Relaxed structures: K2Pd3Te4

In K2Pd3Te4, one Te atom in 16 was replaced by As, Se or Br. All runs used one cell of 36 atoms, in which the atoms and the lattice relaxed.

K2Pd3Te4 (Fmmm), relaxed in r2SCAN (our DFT code):
{"group": "Fmmm", "cell": {"a": 6.605, "b": 11.976, "c": 13.922}, "sites": [["K", "8i", 0, 0, 0.3609], ["Pd", "4a", 0, 0, 0], ["Pd", "8e", 0.25, 0.25, 0], ["Te", "16m", 0, 0.1626, 0.127]]}

K2Pd3Te4 (Fmmm), relaxed in r2SCAN+D3(BJ) (our DFT code):
{"group": "Fmmm", "cell": {"a": 6.445, "b": 12.02, "c": 13.506}, "sites": [["K", "8i", 0, 0, 0.3622], ["Pd", "4a", 0, 0, 0], ["Pd", "8e", 0.25, 0.25, 0], ["Te", "16m", 0, 0.1608, 0.1316]]}

K2Pd3Te4 (Fmmm), relaxed in HSE12 (our DFT code):
{"group": "Fmmm", "cell": {"a": 6.679, "b": 11.915, "c": 13.955}, "sites": [["K", "8i", 0, 0, 0.3584], ["Pd", "4a", 0, 0, 0], ["Pd", "8e", 0.25, 0.25, 0], ["Te", "16m", 0, 0.1638, 0.1245]]}

K2Pd3Te4 (Fmmm), relaxed in HSE06 (VASP):
{"group": "Fmmm", "cell": {"a": 6.69, "b": 11.878, "c": 13.947}, "sites": [["K", "8i", 0, 0, 0.3593], ["Pd", "4a", 0, 0, 0], ["Pd", "8e", 0.25, 0.25, 0], ["Te", "16m", 0, 0.1643, 0.125]]}

As substituting for Te in K2Pd3Te4 (Fmmm), 1 in 16, relaxed in r2SCAN (our DFT code):
36
Lattice="6.5396 5.8911 7.0423 6.5396 5.8701 -7.024 -6.5396 5.8701 -7.024" pbc="T T T"
Pd -0.028 11.711 -13.984
K 0.029 11.772 -8.954
Te 3.27 13.641 -8.957
Te 3.27 9.769 -8.804
Te 0.046 7.772 -8.728
Pd 3.27 11.825 -7.055
Pd 4.851 14.619 -7.066
Pd 0.028 5.841 -6.96
Pd -1.624 8.802 -6.981
Pd 1.649 8.85 -6.951
Pd 4.891 8.85 -6.951
As 3.27 13.671 -5.467
Te 0.01 7.782 -5.177
Te 6.53 7.782 -5.177
Te 3.27 9.987 -5.195
Te 6.407 15.611 -5.21
K -3.27 5.795 -5.113
K 3.27 5.848 -5.06
K 6.491 11.802 -5.064
K 3.27 11.861 -2.037
K -0.029 5.902 -1.93
K 9.809 11.67 -1.919
Te 3.27 3.924 -1.769
Te 3.27 7.853 -1.755
Te 0.041 9.904 -1.804
Te 6.499 9.904 -1.804
Te -0.046 1.902 -1.704
Pd 1.624 2.932 0.043
Pd 3.27 5.888 -0.012
Pd 8.228 8.749 -0.042
Pd 1.597 8.828 0.028
Pd 4.943 8.828 0.028
Te 3.27 3.989 1.801
Te 3.27 7.803 1.789
Te 6.672 9.741 1.814
K 6.588 5.932 1.96

As substituting for Te in K2Pd3Te4 (Fmmm), 1 in 16, relaxed in PBEsol (our DFT code):
36
Lattice="6.4442 5.8047 6.8334 6.4442 5.7994 -6.8284 -6.4442 5.7994 -6.8284" pbc="T T T"
Te 3.222 13.478 -8.796
K 0.024 11.615 -8.688
Te 3.222 9.644 -8.609
Te 0.055 7.658 -8.531
Pd 3.222 11.682 -6.877
Pd 4.763 14.441 -6.886
Pd -1.596 8.703 -6.802
Pd 1.632 8.728 -6.753
Pd 4.813 8.728 -6.753
Pd 0.051 5.764 -6.744
Pd 6.394 5.764 -6.744
As 3.222 13.495 -5.257
K -3.222 5.715 -5.011
Te -0.002 7.702 -4.98
Te 6.446 7.702 -4.98
Te 3.222 9.871 -5.013
K 6.41 11.644 -4.965
Te 6.291 15.393 -5.015
K 3.222 5.8 -4.942
K 3.222 11.718 -1.959
K -0.024 5.816 -1.859
Te 3.222 3.86 -1.794
Te 3.222 7.781 -1.761
Te 0.027 9.766 -1.802
Te 6.418 9.766 -1.802
K 9.666 11.521 -1.844
Te -0.055 1.859 -1.702
Pd 8.125 8.642 -0.058
Pd 1.596 2.904 0.027
Pd 3.222 5.812 -0.046
Pd 1.561 8.706 0.03
Pd 4.883 8.706 0.03
Te 3.222 3.948 1.78
Te 3.222 7.691 1.776
Te 6.597 9.593 1.814
K 6.478 5.845 1.863

As substituting for Te in K2Pd3Te4 (Fmmm), 1 in 16, relaxed in r2SCAN+D3(BJ) (our DFT code):
36
Lattice="6.3973 5.8963 6.7977 6.3973 5.8943 -6.7959 -6.3973 5.8943 -6.7959" pbc="T T T"
K 0.016 11.794 -8.66
Te 3.199 13.669 -8.721
Te 3.199 9.85 -8.593
Te 0.054 7.765 -8.519
Pd -1.585 8.832 -6.771
Pd 3.199 11.867 -6.813
Pd 4.746 14.677 -6.827
Pd 0.036 5.865 -6.724
Pd 6.361 5.865 -6.724
Pd 1.618 8.881 -6.738
Pd 4.78 8.881 -6.738
As 3.199 13.707 -5.214
K -3.199 5.803 -4.977
Te 3.199 10.024 -4.965
Te 6.281 15.684 -4.973
K 3.199 5.882 -4.91
Te 0.012 7.807 -4.95
Te 6.385 7.807 -4.95
K 6.356 11.854 -4.93
K 3.199 11.937 -1.982
K -0.016 5.9 -1.864
K 9.596 11.705 -1.854
Te 3.199 3.935 -1.807
Te 3.199 7.845 -1.781
Te 0.038 9.944 -1.815
Te 6.359 9.944 -1.815
Te -0.054 1.871 -1.723
Pd 1.585 2.938 0.025
Pd 3.199 5.888 -0.038
Pd 1.563 8.841 0.016
Pd 4.835 8.841 0.016
Pd 8.049 8.783 -0.031
Te 3.199 4.011 1.789
Te 3.199 7.782 1.781
Te 6.514 9.79 1.823
K 6.439 5.96 1.865

As substituting for Te in K2Pd3Te4 (Fmmm), 1 in 16, relaxed in HSE06 (VASP):
36
Lattice="6.5858 5.8652 7.102 6.5858 5.8221 -7.0649 -6.5858 5.8221 -7.0649" pbc="T T T"
Te 3.293 13.567 -8.966
Te 3.293 9.663 -8.833
Te 0.047 7.729 -8.74
Pd 3.293 11.724 -7.124
Pd 4.904 14.502 -7.108
Pd 0.037 5.796 -6.997
Pd 6.549 5.796 -6.997
Pd -1.631 8.751 -7.015
Pd 1.657 8.796 -6.986
Pd 4.929 8.796 -6.986
As 3.293 13.567 -5.528
Te 3.293 9.92 -5.251
Te 6.447 15.485 -5.25
Te 0.011 7.74 -5.235
Te 6.575 7.74 -5.235
K -3.293 5.753 -5.126
K 3.293 5.777 -5.077
K 0.06 11.713 -5.062
K 6.526 11.713 -5.062
K 3.293 11.785 -2.061
K -0.04 5.875 -1.954
K 6.625 5.875 -1.954
K 9.879 11.597 -1.929
Te 0.056 9.832 -1.757
Te 6.529 9.832 -1.757
Te -0.047 1.907 -1.675
Te 3.293 3.898 -1.74
Te 3.293 7.828 -1.716
Pd 1.631 2.929 0.05
Pd 3.293 5.856 0.002
Pd 8.268 8.68 -0.043
Pd 1.607 8.756 0.055
Pd 4.979 8.756 0.055
Te 3.293 3.955 1.788
Te 3.293 7.751 1.797
Te 6.724 9.663 1.815

Se substituting for Te in K2Pd3Te4 (Fmmm), 1 in 16, relaxed in r2SCAN (our DFT code):
36
Lattice="6.5915 5.9506 6.9478 6.5915 5.9587 -6.9549 -6.5915 5.9587 -6.9549" pbc="T T T"
K -0.013 11.9 -8.898
Te 3.296 13.846 -8.806
Te 0.028 7.877 -8.695
Te 3.296 10.007 -8.694
Pd 3.296 11.968 -6.965
Pd 4.896 14.852 -6.97
Pd 0.02 5.942 -6.919
Pd 6.572 5.942 -6.919
Pd -1.641 8.931 -6.948
Pd 1.655 8.95 -6.927
Pd 4.937 8.95 -6.927
Se 3.296 13.847 -5.341
Te 0.002 7.902 -5.163
Te 6.59 7.902 -5.163
Te 3.296 10.037 -5.171
Te 6.535 15.882 -5.175
K -3.296 5.895 -5.072
K 3.296 5.883 -5.012
K 6.532 11.989 -5.035
K 3.296 12.053 -2.04
K 0.013 5.941 -1.943
K 9.887 11.899 -1.939
Te 3.296 3.992 -1.781
Te 3.296 7.928 -1.769
Te -0.028 1.918 -1.74
Te -0.028 9.955 -1.74
Te 6.619 9.955 -1.74
Pd 1.641 2.972 0.007
Pd 3.296 5.956 -0.021
Pd 1.634 8.924 0.015
Pd 4.957 8.924 0.015
Pd 8.287 8.893 -0.015
Te 3.296 4.027 1.756
Te 3.296 7.876 1.772
Te 6.648 9.924 1.78
K 6.651 6.03 1.92

Se substituting for Te in K2Pd3Te4 (Fmmm), 1 in 16, relaxed in PBEsol (our DFT code):
36
Lattice="6.5079 5.8883 6.7499 6.5079 5.8897 -6.7511 -6.5079 5.8897 -6.7511" pbc="T T T"
Te 3.254 13.689 -8.601
Te 0.026 7.795 -8.482
Te 3.254 9.883 -8.481
Pd 3.254 11.83 -6.757
Pd 4.832 14.68 -6.765
Pd 0.017 5.875 -6.711
Pd 6.491 5.875 -6.711
Pd -1.622 8.834 -6.741
Pd 1.634 8.844 -6.717
Pd 4.874 8.844 -6.717
Se 3.254 13.692 -5.144
K -3.254 5.823 -4.954
Te -0.005 7.818 -4.958
Te 6.513 7.818 -4.958
Te 3.254 9.914 -4.967
Te 6.448 15.693 -4.975
K 3.254 5.847 -4.889
K 6.46 11.832 -4.908
K 0.013 5.877 -1.856
K 6.495 5.877 -1.856
K 3.254 11.92 -1.948
Te 3.254 3.942 -1.778
Te 3.254 7.852 -1.768
K 9.762 11.77 -1.841
Te -0.026 1.905 -1.731
Te -0.029 9.848 -1.733
Te 6.537 9.848 -1.733
Pd 1.622 2.944 0.01
Pd 3.254 5.893 -0.028
Pd 1.613 8.829 0.015
Pd 4.895 8.829 0.015
Pd 8.183 8.79 -0.013
Te 3.254 3.989 1.755
K 6.555 5.942 1.843
Te 3.254 7.793 1.765
Te 6.567 9.804 1.776

Se substituting for Te in K2Pd3Te4 (Fmmm), 1 in 16, relaxed in r2SCAN+D3(BJ) (our DFT code):
36
Lattice="6.4332 5.9753 6.7386 6.4332 5.9789 -6.7417 -6.4332 5.9789 -6.7417" pbc="T T T"
K -0.014 11.94 -8.602
Te 3.217 13.87 -8.597
Te 0.03 7.886 -8.488
Te 3.217 10.063 -8.487
Pd 4.782 14.902 -6.753
Pd 0.017 5.963 -6.705
Pd 6.416 5.963 -6.705
Pd -1.602 8.964 -6.733
Pd 1.616 8.98 -6.71
Pd 4.817 8.98 -6.71
Pd 3.217 12.007 -6.746
Se 3.217 13.873 -5.113
Te 6.381 15.959 -4.952
K -3.217 5.903 -4.942
K 3.217 5.942 -4.873
Te -0.001 7.907 -4.938
Te 6.434 7.907 -4.938
Te 3.217 10.089 -4.943
K 6.379 12.027 -4.889
K 3.217 12.132 -1.976
K 0.014 5.961 -1.861
K 9.65 11.937 -1.852
Te 3.217 4.021 -1.795
Te 3.217 7.931 -1.783
Te -0.03 1.907 -1.746
Te -0.026 10.018 -1.748
Te 6.459 10.018 -1.748
Pd 1.602 2.985 0.009
Pd 3.217 5.974 -0.026
Pd 8.085 8.923 -0.012
Pd 1.597 8.956 0.012
Pd 4.836 8.956 0.012
Te 3.217 4.067 1.767
Te 3.217 7.88 1.779
Te 6.486 9.98 1.79
K 6.488 6.048 1.853

Se substituting for Te in K2Pd3Te4 (Fmmm), 1 in 16, relaxed in HSE12 (our DFT code):
36
Lattice="6.6649 5.9223 6.9675 6.6649 5.9318 -6.9759 -6.6649 5.9318 -6.9759" pbc="T T T"
Te 3.332 13.796 -8.796
Te 0.022 7.855 -8.688
Te 3.332 9.945 -8.688
Pd -1.662 8.889 -6.968
Pd 1.671 8.91 -6.951
Pd 4.994 8.91 -6.951
Pd 3.332 11.911 -6.988
Pd 4.95 14.784 -6.991
Pd 0.028 5.918 -6.94
Pd 6.637 5.918 -6.94
Se 3.332 13.796 -5.394
Te 0.001 7.883 -5.213
Te 6.663 7.883 -5.213
Te 3.332 9.972 -5.225
Te 6.61 15.8 -5.226
K -3.332 5.874 -5.052
K 3.332 5.827 -4.995
K 6.607 11.929 -5.019
K 3.332 11.998 -2.085
K 0.012 5.917 -1.986
K 6.653 5.917 -1.986
K 9.997 11.852 -1.982
Te -0.022 1.923 -1.712
Te 3.332 3.963 -1.748
Te 3.332 7.906 -1.737
Te -0.029 9.896 -1.712
Te 6.694 9.896 -1.712
Pd 1.662 2.958 0.008
Pd 3.332 5.929 -0.018
Pd 1.651 8.885 0.016
Pd 5.013 8.885 0.016
Pd 8.38 8.852 -0.015
Te 3.332 3.995 1.731
Te 3.332 7.855 1.743
Te 6.72 9.868 1.75
K 6.723 5.997 1.956

Se substituting for Te in K2Pd3Te4 (Fmmm), 1 in 16, relaxed in HSE06 (VASP):
36
Lattice="6.6738 5.9023 6.9577 6.6738 5.919 -6.9722 -6.6738 5.919 -6.9722" pbc="T T T"
K -0.013 11.819 -8.947
Te 3.337 13.764 -8.799
Te 0.02 7.841 -8.692
Te 3.337 9.917 -8.692
Pd -1.664 8.87 -6.967
Pd 1.673 8.888 -6.95
Pd 5.001 8.888 -6.95
Pd 3.337 11.88 -6.986
Pd 4.957 14.747 -6.99
Pd 0.025 5.905 -6.937
Pd 6.649 5.905 -6.937
Se 3.337 13.765 -5.385
Te 0 7.871 -5.207
Te 6.673 7.871 -5.207
Te 3.337 9.941 -5.22
Te 6.619 15.757 -5.223
K -3.337 5.866 -5.062
K 3.337 5.816 -5.004
K 6.616 11.894 -5.031
K 3.337 11.957 -2.075
K 0.013 5.9 -1.975
K 10.011 11.822 -1.973
Te 3.337 3.949 -1.756
Te -0.02 1.922 -1.719
Te 3.337 7.89 -1.746
Te -0.031 9.862 -1.721
Te 6.705 9.862 -1.721
Pd 1.664 2.951 0.006
Pd 3.337 5.915 -0.022
Pd 8.391 8.828 -0.018
Pd 1.654 8.861 0.011
Pd 5.02 8.861 0.011
Te 3.337 3.983 1.733
Te 3.337 7.84 1.744
Te 6.729 9.838 1.749
K 6.732 5.975 1.941

Br substituting for Te in K2Pd3Te4 (Fmmm), 1 in 16, relaxed in r2SCAN (our DFT code):
36
Lattice="6.5922 5.8936 6.9736 6.5922 5.9521 -7.0256 -6.5922 5.9521 -7.0256" pbc="T T T"
Te 3.296 13.71 -8.902
Te -0.005 7.851 -8.834
Te 3.296 10.034 -8.773
Pd -1.652 8.934 -7.067
Pd 1.644 8.907 -7.058
Pd 4.948 8.907 -7.058
Pd 4.862 14.764 -7.068
Pd 3.296 11.894 -7.015
Te -0.023 7.889 -5.28
Te 6.615 7.889 -5.28
Te 3.296 9.913 -5.257
Te 6.505 15.854 -5.274
K -3.296 5.904 -5.117
K 3.296 6.006 -5.069
K 6.569 11.928 -5.127
Br 3.296 13.7 -5.102
K 0.047 5.901 -2.012
K 6.545 5.901 -2.012
K 3.296 11.918 -2.018
K 9.888 11.879 -2.018
Te 0.005 1.899 -1.808
Te 3.296 4.054 -1.813
Te 3.296 7.933 -1.788
Te -0.112 9.841 -1.77
Te 6.704 9.841 -1.77
Pd 6.64 11.823 -0.06
Pd 13.137 11.823 -0.06
Pd 1.652 2.982 -0.041
Pd 3.296 5.978 -0.019
Pd 8.322 8.812 -0.042
Pd 1.604 8.904 -0.015
Pd 4.988 8.904 -0.015
Te 3.296 4.023 1.739
Te 3.296 7.922 1.762
Te 6.679 9.902 1.752
K 6.615 5.976 1.898

Br substituting for Te in K2Pd3Te4 (Fmmm), 1 in 16, relaxed in PBEsol (our DFT code):
36
Lattice="6.4745 5.8597 6.7524 6.4745 5.8991 -6.7869 -6.4745 5.8991 -6.7869" pbc="T T T"
Te 3.237 13.643 -8.659
Te 0.006 7.8 -8.578
Te 3.237 9.958 -8.543
Pd -1.619 8.851 -6.808
Pd 1.622 8.851 -6.809
Pd 4.852 8.851 -6.809
Pd 3.237 11.824 -6.781
Pd 4.772 14.645 -6.809
K -3.237 5.843 -4.975
Te -0.005 7.801 -5.044
Te 6.479 7.801 -5.044
Te 3.237 9.867 -5.009
K 6.462 11.811 -4.963
Te 6.396 15.727 -5.034
K 3.237 5.953 -4.922
Br 3.237 13.634 -4.887
K 0.048 5.855 -1.893
K 6.427 5.855 -1.893
K 3.237 11.821 -1.901
K 9.712 11.819 -1.907
Te -0.006 1.901 -1.791
Te 3.237 4.001 -1.791
Te 3.237 7.857 -1.783
Te -0.122 9.758 -1.764
Te 6.596 9.758 -1.764
Pd 6.514 11.726 -0.054
Pd 12.91 11.726 -0.054
Pd 1.619 2.952 -0.022
Pd 3.237 5.919 -0.007
Pd 8.177 8.746 -0.022
Pd 1.574 8.832 -0.013
Pd 4.9 8.832 -0.013
Te 3.237 3.983 1.759
K 6.487 5.912 1.824
Te 3.237 7.859 1.764
Te 6.553 9.827 1.753

Br substituting for Te in K2Pd3Te4 (Fmmm), 1 in 16, relaxed in r2SCAN+D3(BJ) (our DFT code):
36
Lattice="6.3855 5.9776 6.7248 6.3855 6.0123 -6.7541 -6.3855 6.0123 -6.7541" pbc="T T T"
Te 0.007 7.921 -8.551
Te 3.193 13.858 -8.636
Te 3.193 10.172 -8.501
Pd -1.601 9.018 -6.769
Pd 1.596 9.019 -6.762
Pd 4.789 9.019 -6.762
Pd 4.719 14.934 -6.798
Pd 3.193 12.041 -6.747
Te -0.014 7.915 -4.988
Te 6.399 7.915 -4.988
Te 3.193 10.089 -4.952
Te 6.308 16.062 -4.993
K -3.193 5.926 -4.948
K 3.193 6.081 -4.89
K 6.363 12.054 -4.925
Br 3.193 13.852 -4.84
K 0.048 5.98 -1.893
K 6.338 5.98 -1.893
K 3.193 12.057 -1.896
K 9.578 12.053 -1.902
Te -0.007 1.909 -1.797
Te 3.193 4.115 -1.797
Te 3.193 7.962 -1.8
Te -0.107 10.005 -1.779
Te 6.492 10.005 -1.779
Pd 1.601 3.006 -0.015
Pd 3.193 6.035 -0.002
Pd 8.052 8.921 -0.044
Pd 1.559 9.003 -0.017
Pd 4.826 9.003 -0.017
Pd 6.419 11.963 -0.045
Pd 12.738 11.963 -0.045
Te 3.193 4.1 1.775
K 6.408 6.042 1.83
Te 3.193 7.976 1.781
Te 6.463 10.05 1.761

Br substituting for Te in K2Pd3Te4 (Fmmm), 1 in 16, relaxed in HSE06 (VASP):
36
Lattice="6.6942 5.8165 6.982 6.6942 5.9164 -7.0697 -6.6942 5.9164 -7.0697" pbc="T T T"
K -0.049 11.753 -9.13
Te 0.002 7.817 -8.865
Te 3.347 13.641 -8.941
Te 3.347 9.962 -8.799
Pd -1.674 8.864 -7.126
Pd 1.669 8.853 -7.113
Pd 5.025 8.853 -7.113
Pd 3.347 11.822 -7.062
Pd 4.95 14.652 -7.118
Te -0.016 7.863 -5.359
Te 6.71 7.863 -5.359
Te 6.635 15.717 -5.376
Te 3.347 9.831 -5.342
K 6.704 11.815 -5.16
Br 3.347 13.646 -5.215
K -3.347 5.9 -5.114
K 3.347 5.953 -5.078
K 0.049 5.836 -2.06
K 3.347 11.797 -2.074
K 10.041 11.751 -2.085
Te -0.002 1.901 -1.795
Te 3.347 3.978 -1.805
Te 3.347 7.862 -1.797
Te -0.108 9.709 -1.772
Te 6.802 9.709 -1.772
Pd 1.674 2.948 -0.056
Pd 6.744 11.712 -0.101
Pd 13.339 11.712 -0.101
Pd 3.347 5.911 -0.041
Pd 8.438 8.736 -0.048
Pd 1.639 8.812 -0.043
Pd 5.055 8.812 -0.043
Te 3.347 3.956 1.697
Te 3.347 7.858 1.711
Te 6.754 9.801 1.694
K 6.684 5.899 1.91
